Relaxed surfaces of ScZrN2 (R-3m)

Miller indices refer to the conventional cell with roughly a = 3.2 Å, c = 15.7 Å. A slab's termination, or an adsorbate's site, needn't be the most stable one. Unless it was free, the lattice is the bulk crystal's, which may come from another functional.

A (10-14) slab with H added as an adsorbate (1 H, 16 N, 8 Sc and 8 Zr atoms), relaxed in RPBE with the first 16 atoms held:
33
Lattice="6.475 0 0 0 6.4809 0 0 0 21.8725" pbc="T T F"
N 0 3.284 6.249
N 3.237 3.284 6.249
N 0 6.47 6.248
N 3.237 6.47 6.248
Sc 1.619 1.639 6.338
Sc 4.856 1.639 6.338
Zr 1.619 4.868 6.371
Zr 4.856 4.868 6.371
N 1.619 1.655 8.475
N 4.856 1.655 8.475
N 1.619 4.856 8.483
N 4.856 4.856 8.483
Zr 0 0.041 8.589
Zr 3.237 0.041 8.589
Sc 0 3.221 8.573
Sc 3.237 3.221 8.573
Zr 1.595 1.618 10.807
Zr 4.88 1.618 10.807
N 0 3.245 10.837
Sc 1.593 4.864 10.827
Sc 4.882 4.864 10.827
N 3.237 3.255 10.9
N 0 6.465 10.907
N 3.237 6.47 10.885
Zr 3.237 3.25 13.026
Sc 3.237 6.47 13.027
N 1.626 1.638 13.092
N 4.849 1.638 13.092
N 1.628 4.832 13.096
N 4.847 4.832 13.096
Sc 0 6.478 13.062
Zr 0 3.25 13.285
H 0 3.229 15.218

A (10-14) slab with H added as an adsorbate (1 H, 16 N, 8 Sc and 8 Zr atoms), relaxed in RPBE with the first 16 atoms held:
33
Lattice="6.475 0 0 0 6.4809 0 0 0 21.8725" pbc="T T F"
N 0 3.284 6.249
N 3.237 3.284 6.249
N 0 6.47 6.248
N 3.237 6.47 6.248
Sc 1.619 1.639 6.338
Sc 4.856 1.639 6.338
Zr 1.619 4.868 6.371
Zr 4.856 4.868 6.371
N 1.619 1.655 8.475
N 4.856 1.655 8.475
N 1.619 4.856 8.483
N 4.856 4.856 8.483
Zr 0 0.041 8.589
Zr 3.237 0.041 8.589
Sc 0 3.221 8.573
Sc 3.237 3.221 8.573
Zr 1.619 1.621 10.808
Zr 4.856 1.613 10.814
Sc 1.619 4.859 10.83
Sc 4.856 4.871 10.828
N 3.238 3.249 10.936
N 6.474 3.249 10.936
N 0.006 6.465 10.875
N 3.231 6.465 10.875
N 4.856 1.533 12.987
N 4.856 4.92 12.984
Sc 3.252 6.47 13.012
Sc 6.46 6.47 13.012
N 1.619 1.666 13.146
Zr 3.28 3.249 13.163
Zr 6.432 3.249 13.163
N 1.619 4.801 13.158
H 4.856 3.221 14.719

A (10-14) slab with OH added as an adsorbate (1 H, 16 N, 1 O, 8 Sc and 8 Zr atoms), relaxed in RPBE with the first 16 atoms held:
34
Lattice="6.475 0 0 0 6.4809 0 0 0 21.8725" pbc="T T F"
N 0 3.284 6.249
N 3.237 3.284 6.249
N 0 6.47 6.248
N 3.237 6.47 6.248
Sc 1.619 1.639 6.338
Sc 4.856 1.639 6.338
Zr 1.619 4.868 6.371
Zr 4.856 4.868 6.371
N 1.619 1.655 8.475
N 4.856 1.655 8.475
N 1.619 4.856 8.483
N 4.856 4.856 8.483
Zr 0 0.041 8.589
Zr 3.237 0.041 8.589
Sc 0 3.221 8.573
Sc 3.237 3.221 8.573
Zr 1.595 1.616 10.803
Zr 4.88 1.616 10.806
Sc 1.592 4.862 10.826
Sc 4.886 4.861 10.827
N -0.001 3.243 10.866
N 3.238 3.255 10.89
N 0 6.461 10.901
N 3.238 6.469 10.881
Zr 3.236 3.249 13.006
Sc 0.002 6.474 13.041
Sc 3.237 6.469 13.019
N 1.626 1.636 13.09
N 4.845 1.631 13.084
N 1.638 4.836 13.087
N 4.843 4.834 13.099
Zr 0 3.243 13.363
O 0.019 3.222 15.37
H 6.1 3.647 16.14

A (10-14) slab with OH added as an adsorbate (1 H, 16 N, 1 O, 8 Sc and 8 Zr atoms), relaxed in RPBE with the first 16 atoms held:
34
Lattice="6.475 0 0 0 6.4809 0 0 0 21.8725" pbc="T T F"
N 0 3.284 6.249
N 3.237 3.284 6.249
N 0 6.47 6.248
N 3.237 6.47 6.248
Sc 1.619 1.639 6.338
Sc 4.856 1.639 6.338
Zr 1.619 4.868 6.371
Zr 4.856 4.868 6.371
N 1.619 1.655 8.475
N 4.856 1.655 8.475
N 1.619 4.856 8.483
N 4.856 4.856 8.483
Zr 0 0.041 8.589
Zr 3.237 0.041 8.589
Sc 0 3.221 8.573
Sc 3.237 3.221 8.573
Zr 1.605 1.574 10.802
Zr 4.87 1.575 10.804
Sc 1.602 4.908 10.826
Sc 4.874 4.909 10.826
N 3.238 3.249 10.882
N 0 3.254 10.895
N 0 6.469 10.881
N 3.238 6.46 10.908
Zr 0.001 3.246 13.013
Zr 3.237 3.252 12.997
N 1.633 1.667 13.087
N 4.84 1.669 13.085
N 1.637 4.804 13.092
N 4.84 4.808 13.101
Sc 3.237 6.475 13.054
Sc 0 6.474 13.426
O 0.023 0.032 15.364
H 6.201 6.122 16.192

A (10-14) slab (16 N, 8 Sc and 8 Zr atoms), relaxed in RPBE with the first 16 atoms held:
32
Lattice="6.475 0 0 0 6.4809 0 0 0 21.8725" pbc="T T F"
N 0 3.284 6.249
N 3.237 3.284 6.249
N 0 6.47 6.248
N 3.237 6.47 6.248
Sc 1.619 1.639 6.338
Sc 4.856 1.639 6.338
Zr 1.619 4.868 6.371
Zr 4.856 4.868 6.371
N 1.619 1.655 8.475
N 4.856 1.655 8.475
N 1.619 4.856 8.483
N 4.856 4.856 8.483
Zr 0 0.041 8.589
Zr 3.237 0.041 8.589
Sc 0 3.221 8.573
Sc 3.237 3.221 8.573
Zr 1.619 1.588 10.784
Zr 4.856 1.589 10.784
Sc 1.619 4.889 10.8
Sc 4.856 4.889 10.8
N 0 3.253 10.89
N 3.238 3.253 10.89
N 0 6.456 10.899
N 3.238 6.456 10.899
Zr 0 3.244 13.001
Zr 3.238 3.242 13.001
Sc 0 6.471 13.035
Sc 3.237 6.471 13.035
N 1.619 1.641 13.126
N 4.856 1.641 13.127
N 1.619 4.827 13.125
N 4.856 4.826 13.125
